Relaxed structures: amorphous La72Ti18Hf10 oxide

A learned potential made each cell by melting and quenching, and DFT then relaxed it at 0 K.

A cell of the glass, with its volume free (Hf4La28O64Ti7), relaxed in r2SCAN+rVV10:
103
Lattice="11.7275 0 0 0 11.7275 0 0 0 11.7275" pbc="T T T"
La 4.591 7.282 0.088
Hf 1.603 10.806 0.075
O 5.808 0.5 0.59
O 2.504 0.822 0.739
O 11.504 11.593 0.734
O 10.606 2.653 0.859
O 0.695 5.802 0.877
O 7.131 3.105 1.043
O 8.775 5.257 1.087
O 5.928 8.758 1.149
O 9.595 8.584 1.177
O 5.962 5.573 1.281
Ti 2.299 5.221 1.457
La 0.372 8.007 1.805
O 4.705 2.814 1.891
La 4.467 10.567 1.938
Ti 6.446 1.529 1.956
La 0.712 1.781 2
O 2.95 6.872 2.006
O 1.932 10.016 2.041
La 9.555 10.744 2.202
O 2.131 3.679 2.406
Ti 5.702 4.202 2.442
O 8.109 0.991 2.642
La 9.099 3.295 2.66
La 8.616 6.956 2.766
O 5.46 0.712 3.306
O 11.325 9.586 3.29
O 10.845 6.894 3.448
O 6.825 3.192 3.626
O 11.415 0.356 3.703
O 11.338 3.017 3.917
O 4.769 4.835 3.882
La 4.317 7.357 3.939
O 8.401 9.375 3.91
Hf 1.309 10.524 3.936
O 2.621 0.336 3.994
O 5.385 9.55 3.963
La 3.624 2.411 4.173
O 9.017 5.031 4.26
O 6.759 7.016 4.311
O 2.726 9.152 4.542
La 11.376 5.262 4.975
La 7.155 1.048 5.115
Ti 11.049 1.576 5.053
O 2.568 6.371 5.205
Hf 6.89 8.875 5.257
La 10.315 9.057 5.358
O 9.33 1.896 5.459
La 6.955 4.862 5.466
La 4.236 10.831 5.65
O 0.65 10.062 5.814
O 2.391 3.591 5.946
O 4.749 1.407 5.982
O 11.305 7.178 6.336
O 6.692 10.724 6.253
O 0.482 1.48 6.407
Ti 3.105 5.137 6.42
O 5.221 8.129 6.382
O 7.076 2.763 6.713
La 1.868 8.207 6.661
O 8.313 8.373 6.685
O 10.001 10.967 6.756
O 4.865 4.965 6.994
O 10.678 4.444 7.182
O 2.909 10.236 7.412
O 7.73 5.515 7.561
O 2.08 5.725 7.792
La 0.414 11.309 7.911
La 9.008 3.006 7.977
La 9.713 6.588 8.014
La 5.14 2.558 8.079
La 1.001 3.218 8.126
La 8.402 10.388 8.121
La 5.795 6.801 8.263
O 0.462 8.751 8.577
O 10.897 1.841 8.972
O 3.086 2.718 9.06
O 7.902 0.917 9.422
O 9.157 8.506 9.449
La 3.941 10.264 9.447
O 3.945 7.649 9.533
O 10.577 10.648 9.676
O 5.092 0.75 9.8
O 6.477 10.147 9.862
O 1.858 11.323 9.899
La 1.679 6.405 10.005
Ti 11.073 8.838 9.967
O 8.705 4.202 10.106
O 0.765 4.38 10.072
O 11.041 6.839 10.11
O 5.739 3.728 10.275
Ti 6.721 0.104 10.569
O 6.686 6.614 10.59
La 10.03 0.903 10.864
La 3.823 2.455 11.226
Hf 7.14 4.685 11.315
La 10.626 4.748 11.347
La 7.816 8.721 11.4
O 0.601 8.954 11.357
O 3.205 5.062 11.639
O 3.465 9.76 11.641
O 8.225 11.159 11.715

A cell of the glass, with its volume free (Hf4La28O64Ti7), relaxed in r2SCAN+rVV10:
103
Lattice="11.6692 0 0 0 11.6692 0 0 0 11.6692" pbc="T T T"
Ti 0.785 7.88 0.04
La 10.346 5.101 0.213
O 10.734 8.696 0.207
Ti 11.413 10.448 0.374
O 5.221 6.327 0.78
O 1.035 0.2 0.964
O 9.65 2.989 1.015
O 0.705 3.707 1.083
O 0.53 6.473 1.118
O 6.328 3.531 1.257
La 7.54 7.387 1.288
O 7.175 0.48 1.411
O 3.538 3.584 1.416
O 1.424 8.986 1.465
La 3.73 8.235 1.688
O 3.454 11.423 1.916
O 5.918 9.103 1.97
La 5.14 1.442 2.14
Hf 5.017 4.792 2.128
O 10.956 10.438 2.221
O 9.29 5.851 2.491
La 8.814 11.01 2.691
O 3.339 6.008 2.778
La 11.192 7.982 2.997
O 8.791 8.485 3.027
La 1.664 3.49 3.108
La 1.523 10.981 3.166
La 9.133 3.408 3.256
O 6.465 5.718 3.446
O 3.358 9.184 3.851
O 4.694 3.759 3.95
O 9.483 1.161 4.072
O 1.668 1.473 4.151
La 5.749 9.686 4.235
O 5.347 0.364 4.313
O 11.191 3.654 4.282
Hf 8.37 6.688 4.261
O 7.058 2.804 4.37
Ti 2.839 6.125 4.558
O 1.257 6.967 4.58
O 0.217 9.563 4.68
Ti 6.264 4.377 4.833
O 7.94 10.6 4.863
O 10.112 7.132 5.049
O 2.265 4.563 5.257
O 8.237 4.946 5.298
O 7.175 7.9 5.316
La 7.401 0.952 5.658
La 3.601 1.338 5.658
La 11.216 1.477 5.701
O 3.811 6.84 5.901
La 2.209 8.974 5.874
La 11.448 5.325 5.992
La 9.774 9.383 6.128
O 2.22 11.334 6.332
O 4.735 9.553 6.503
O 5.762 4.667 6.573
O 9.012 1.925 7.058
O 0.308 3.184 7.072
O 10.897 11.221 7.107
La 5.904 7.388 7.152
O 5.64 0.565 7.389
O 3.431 2.469 7.556
La 3.342 4.758 7.564
O 11.007 7.907 7.638
O 1.365 5.981 7.737
La 8.077 4.08 7.83
Ti 5.096 10.583 7.938
O 10.2 4.903 7.984
O 8.687 9.669 8.173
O 1.998 8.725 8.371
La 1.294 11.472 8.525
O 7.396 6.363 8.567
Ti 0.682 7.367 8.615
Ti 11.11 3.389 8.713
La 9.283 0.249 8.852
O 4.354 6.865 8.947
O 3.638 10.81 8.991
O 11.405 1.465 9.065
O 5.638 9.211 9.066
La 4.621 1.94 9.488
O 6.572 3.45 9.604
La 9.057 7.823 9.581
Hf 3.587 8.598 9.653
O 9.492 3.024 9.787
O 3.869 4.202 9.869
O 7.209 0.507 9.99
O 0.469 4.024 10.078
O 11.501 6.952 10.188
La 5.944 5.518 10.313
O 2.247 1.179 10.376
O 1.181 10.115 10.708
O 2.484 7.378 10.946
O 8.333 5.995 11.214
O 7.852 8.828 11.267
O 10.212 11.551 11.279
La 11.667 1.919 11.412
La 7.785 2.328 11.392
La 2.309 4.829 11.426
O 3.991 9.607 11.376
La 6.328 10.526 11.359
O 4.678 0.729 11.508
Hf 2.849 11.393 11.64

A cell of the glass, with its volume free (Hf4La28O64Ti7), relaxed in r2SCAN+rVV10:
103
Lattice="11.691 0 0 0 11.691 0 0 0 11.691" pbc="T T T"
O 10.52 4.122 0.079
O 8.874 1.206 0.241
La 9.084 10.537 0.278
O 5.182 0.22 0.42
O 4.508 8.763 0.427
O 7.244 9.065 0.372
O 7.898 3.882 0.732
O 4.427 6.02 0.74
Hf 0.745 4.289 0.751
La 1.232 10.381 1.056
Ti 4.154 4.295 1.36
O 11.223 0.319 1.614
La 9.573 5.841 1.719
O 5.249 2.782 1.762
O 2.031 8.316 1.806
O 10.787 9.295 1.765
O 2.718 0.566 1.923
O 7.372 6.574 1.94
O 2.46 4.168 1.966
O 0.248 5.817 2.203
La 9.516 1.999 2.335
O 0.136 3.261 2.632
O 8.73 10.949 2.559
La 4.049 7.362 2.792
La 5.027 0.713 2.875
La 6.891 4.045 3.07
O 4.77 5.022 3.139
Ti 10.538 10.753 3.148
O 9.264 4.201 3.294
La 7.846 8.463 3.297
O 7.325 1.662 3.388
La 0.301 7.903 3.424
La 1.198 1.448 3.529
O 0.791 10.562 3.543
Ti 1.096 4.793 3.7
O 6.117 10.295 3.806
O 9.629 6.878 3.952
O 2.34 6.168 4.16
O 10.352 0.702 4.257
O 5.796 7.635 4.367
O 9.995 9.544 4.377
O 3.661 9.337 4.621
O 1.838 3.439 4.75
O 4.449 1.775 4.927
La 7.841 11.529 4.933
O 11.64 5.288 5.029
La 4.057 4.083 5.215
Hf 9.531 5.091 5.162
Ti 5.358 9.281 5.246
O 7.505 4.771 5.25
O 0.662 8.37 5.728
La 1.838 10.408 5.706
O 7.624 8.711 5.806
O 1.06 1.038 6.102
O 9.979 3.429 6.341
La 10.038 8.453 6.453
O 5.906 10.651 6.489
La 6.782 6.657 6.59
La 10.431 0.953 6.697
O 7.579 1.313 6.743
O 9.113 6.283 6.801
La 2.195 7.004 6.819
O 4.673 7.954 6.823
O 9.231 10.724 6.909
La 0.674 3.835 6.978
O 5.577 4.278 7.068
O 2.844 4.798 7.126
La 4.986 1.045 7.189
O 3.161 11.355 7.334
La 7.723 3.37 7.596
O 0.43 10.69 7.773
O 0.38 5.963 7.968
Hf 1.72 0.686 8.277
La 7.46 10.143 8.278
O 0.057 1.969 8.443
O 3.067 2.1 8.724
O 6.692 7.973 8.712
O 2.782 8.209 8.748
Ti 4.664 8.255 8.651
O 10.413 8.706 8.85
O 5.942 2.201 9.056
La 4.402 4.249 9.063
O 5.022 9.918 9.45
Ti 11.62 9.993 9.421
O 9.055 3.064 9.624
O 4.606 6.685 9.706
La 11.116 6.693 9.828
O 6.948 4.73 9.973
O 10.444 11.145 10.136
O 1.508 11.641 10.18
O 7.262 11.22 10.386
La 10.865 1.768 10.642
O 0.662 8.846 10.707
Ti 8.561 4.405 10.798
O 9.002 6.229 10.975
La 6.758 1.864 11.15
O 1.207 5.715 11.1
La 2.734 7.485 11.139
La 3.094 1.446 11.336
O 4.076 3.532 11.288
La 6.517 6.851 11.311
Hf 5.698 10.166 11.322
O 1.147 2.575 11.543

A cell of the glass, with its volume free (Hf4La28O64Ti7), relaxed in r2SCAN+rVV10:
103
Lattice="11.7822 0 0 0 11.7822 0 0 0 11.7822" pbc="T T T"
O 2.793 0.654 0.099
Ti 10.585 11.118 0.061
O 0.753 4.213 0.154
La 7.371 0.1 0.363
O 8.534 2.432 0.431
Ti 5.273 4.849 0.591
O 8.326 7.174 0.671
O 4.552 6.486 0.838
O 3.838 3.783 0.941
La 6.225 8.287 0.932
La 1.336 2.119 1.179
La 2.22 5.638 1.313
La 10.585 7.563 1.507
O 9.422 11.136 1.461
La 3.957 11.238 1.658
O 6.547 4.416 1.825
O 2.085 9.89 1.945
O 6.448 1.621 2.036
O 6.182 10.409 1.967
Ti 7.943 2.851 2.092
O 9.108 4.377 2.414
O 1.001 7.182 2.613
O 3.037 1.327 2.718
O 0.048 1.31 3.107
La 4.708 2.88 3.059
O 1.283 4.194 3.091
O 6.173 7.667 3.34
O 11.155 9.331 3.295
O 8.914 1.936 3.452
O 9.614 7.013 3.608
Hf 1.371 9.046 3.608
La 10.119 11.552 3.626
La 7.69 5.696 3.745
O 4.18 5.305 3.761
La 10.908 3.492 3.877
Ti 4.624 7.023 4.108
O 3.179 8.118 4.183
O 6.778 3.409 4.281
La 6.702 10.241 4.254
La 1.865 0.95 4.661
La 1.519 5.798 4.843
Ti 10.243 8.18 4.808
O 9.073 9.602 4.863
O 1.805 10.395 5.061
O 4.731 11.443 5.061
O 7.991 0.177 5.214
O 3.819 2.464 5.292
O 0.318 7.985 5.346
Hf 7.866 2.139 5.391
O 11.292 5.141 5.518
O 0.384 2.453 5.839
O 4.92 6.893 5.852
O 9.57 2.936 6.016
O 11 11.701 5.967
O 7.645 5.451 6.081
La 5.039 4.409 6.155
O 6.326 9.212 6.169
La 4.01 9.38 6.433
O 9.885 7.558 6.539
Hf 4.588 1.028 6.592
O 2.731 5.058 6.707
Ti 10.788 1.515 6.792
O 6.354 2.167 6.761
O 2.551 0.72 7.011
La 8.892 10.543 7.083
La 9.759 5.097 7.423
Ti 11.748 7.874 7.353
La 6.839 7.192 7.526
O 1.782 8.352 7.516
La 1.025 10.817 7.584
La 1.79 3.123 7.704
O 9.239 0.997 7.775
O 4.744 11.251 7.895
O 4.13 2.421 8.225
O 5.356 5.247 8.207
O 10.967 9.351 8.176
O 0.071 1.29 8.28
O 11.717 6.464 8.449
O 4.775 8.234 8.467
La 3.258 6.409 8.647
O 7.796 9.223 8.56
O 11.221 3.914 9.123
La 6.254 3.04 9.199
O 8.509 6.479 9.229
O 8.462 3.533 9.349
O 2.17 4.545 9.465
O 2.135 10.609 9.547
La 5.78 10.004 9.579
La 3.499 0.684 9.788
La 10.087 1.926 9.891
La 9.275 8.458 10.148
Hf 0.428 5.299 10.26
O 5.836 0.723 10.395
O 9.426 11.383 10.516
O 6.204 4.695 10.861
O 1.783 6.861 10.919
La 8.593 5.088 11.247
O 7.381 9.591 11.236
O 10.672 6.288 11.28
La 1.988 9.19 11.301
O 4.321 9.663 11.561
O 11.543 0.855 11.663
O 11.253 9.384 11.69

A cell of the glass, with its volume free (Hf3La28O62Ti7), relaxed in r2SCAN+rVV10:
100
Lattice="11.5393 0 0 0 11.5393 0 0 0 11.5393" pbc="T T T"
La 0.428 4.224 0.052
La 9.864 7.804 0.165
O 5.969 11.136 0.218
Ti 4.237 10.463 0.257
Ti 4.121 1.636 0.511
La 3.989 4.765 0.588
O 8.08 6.225 0.588
O 8.585 3.418 0.721
O 2.666 2.586 0.784
O 0.196 9.023 0.893
O 1.979 5.894 0.973
O 5.496 2.664 1.285
O 5.225 6.512 1.444
O 3.252 9.475 1.43
O 10.697 5.91 1.507
Ti 7.523 10.238 1.497
O 0.126 0.278 1.672
O 7.773 0.558 1.895
O 4.021 0.481 1.99
La 9.848 1.766 2.271
O 0.229 3.303 2.392
O 9.037 9.615 2.369
La 8.828 5.164 2.56
O 6.329 9.637 2.738
La 1.771 1.536 2.796
La 1.16 5.624 3.08
O 3.424 4.639 3.162
La 11.471 9.89 3.168
La 6.242 1.898 3.327
La 4.038 10.032 3.602
O 8.32 2.879 3.652
La 5.288 6.386 3.679
O 3.427 7.833 3.873
O 10.781 1.01 4.245
O 8.025 6.848 4.166
O 0.436 7.733 4.15
O 1.931 11.039 4.151
O 5.973 4.097 4.362
O 10.257 4.903 4.538
La 7.784 9.189 4.625
O 5.047 0.362 4.986
O 2.04 2.035 5.123
O 10.077 9.891 5.222
La 3.71 3.796 5.38
O 1.659 5.105 5.44
La 10.193 7.014 5.439
O 7.755 0.073 5.452
O 5.734 8.394 5.641
La 0.064 3.315 5.689
La 7.948 4.004 5.717
La 2.273 7.508 5.754
Hf 9.781 0.336 5.862
Ti 1.894 0.223 6.013
O 4.296 6.07 6.019
Ti 6.194 0.559 6.389
O 9.524 2.319 6.524
O 2.013 9.877 6.57
O 6.313 2.362 6.658
O 0.27 0.528 6.763
Ti 5.323 7.292 7.003
O 8.723 8.252 7.086
O 9.273 5.556 7.18
O 6.627 5.752 7.213
O 3.061 0.665 7.364
O 0.179 7.133 7.365
O 3.53 3.745 7.8
O 3.752 7.881 7.758
La 11.399 9.537 7.844
O 9.566 11.27 7.82
O 0.253 4.111 7.949
O 6.022 11.116 7.897
Ti 7.988 6.862 7.972
La 3.618 10.146 8.457
La 5.704 3.699 8.621
La 2.495 5.682 8.63
Hf 10.779 5.688 8.638
O 6.509 7.916 8.574
La 9.967 2.073 8.898
La 8.05 10.138 9.192
La 2.451 2.083 9.258
O 7.833 3.049 9.482
O 1.475 9.819 9.531
O 8.902 6.533 9.573
O 10.148 9.313 9.823
O 10.149 4.297 10.053
O 0.455 6.428 10.079
O 0.331 1.726 10.206
O 2.294 4.13 10.242
O 4.803 2.289 10.312
O 6.311 5.09 10.371
O 3.78 6.457 10.351
O 9.058 0.458 10.528
O 4.332 9.175 10.541
Hf 8.266 4.739 10.761
O 3.289 0.189 10.857
La 5.997 7.376 11.02
La 11.497 11.035 11.032
La 7.168 1.616 11.267
La 2.14 7.946 11.415
O 7.736 9.155 11.5

A cell of the glass, with its volume free (Hf4La28O64Ti7), relaxed in r2SCAN+rVV10:
103
Lattice="11.7237 0 0 0 11.7237 0 0 0 11.7237" pbc="T T T"
O 9.061 8.929 0.415
O 1.974 10.932 0.406
O 10.14 4.822 0.634
O 0.978 3.849 0.712
O 3.889 6.478 0.706
O 6.569 6.871 0.87
O 7.399 1.808 0.991
O 10.15 1.777 1.302
O 5.084 4.063 1.383
La 2.712 8.858 1.395
Ti 2.82 0.529 1.477
O 0.382 8.826 1.76
O 4.605 1.146 1.925
O 5.624 9.238 1.968
O 1.319 1.298 2.077
La 2.452 5.117 2.103
La 11.415 11.203 2.206
Ti 8.508 1.417 2.343
O 8.99 11.246 2.494
La 10.98 3.593 2.68
La 8.232 8.954 2.694
La 5.228 7.108 2.818
O 3.067 10.799 2.81
O 0.397 5.551 3.1
O 8.694 3.122 3.201
O 2.842 7.286 3.332
La 5.685 3.072 3.384
La 5.399 11.169 3.395
O 7.064 1.152 3.701
O 7.207 7.018 3.788
La 0.249 7.712 3.985
O 3.736 4.261 4.111
O 9.774 8.411 4.164
O 0.204 10.228 4.166
O 10.431 1.243 4.356
O 1.09 2.799 4.457
O 7.416 10.142 4.815
O 4.182 0.686 5.029
O 4.92 8.915 5.045
La 2.14 10.933 5.176
La 9.968 10.616 5.331
O 6.873 3.972 5.466
La 8.158 5.906 5.492
La 8.327 2.068 5.554
Hf 2.547 3.592 5.632
Ti 11.61 2.01 5.656
O 1.641 8.61 5.835
La 3.464 7.161 6
Ti 6.359 9.382 6.041
O 1.953 5.349 6.235
O 0.26 0.351 6.328
O 10.314 3.202 6.257
O 10.155 6.276 6.491
O 7.239 7.979 6.927
Hf 4.585 0.714 7.002
O 6.456 1.621 6.995
O 3.876 2.79 7.005
O 9.101 0.242 7.104
O 1.162 2.878 7.06
O 11.044 9.467 7.137
O 5.819 10.675 7.21
O 2.965 11.282 7.325
O 5.049 6.123 7.46
La 11.628 4.834 7.599
Ti 1.099 8.707 7.689
La 5.989 3.726 7.977
O 7.638 5.519 8.057
O 2.936 8.264 8.063
La 9.657 7.802 8.209
O 0.44 7.206 8.275
Ti 6.515 6.862 8.417
La 11.074 11.545 8.532
La 7.39 0.248 8.725
O 4.56 0.999 9.117
La 2.582 2.79 9.117
O 0.927 9.747 9.304
O 1.202 0.929 9.476
O 1.54 4.868 9.528
O 7.059 2.344 9.637
O 7.643 7.788 9.65
O 9.65 9.794 9.606
La 2.93 10.946 9.744
La 2.958 6.797 9.847
O 5.354 6.76 10.006
O 11.069 3.418 10.07
O 9.382 0.66 10.153
O 4.533 4.04 10.189
O 10.481 6.536 10.175
O 3.755 9.05 10.938
O 7.22 10.845 10.911
La 8.872 2.884 11.036
O 7.293 4.672 11.143
Hf 0.07 5.08 11.081
Ti 9.107 10.658 11.092
La 11.543 8.672 11.201
La 6.041 8.828 11.274
La 5.32 2.022 11.422
O 2.995 1.515 11.511
La 0.387 1.62 11.495
Hf 5.45 5.346 11.567
La 8.663 6.459 11.631
O 1.228 6.765 11.582
O 10.91 10.962 11.67
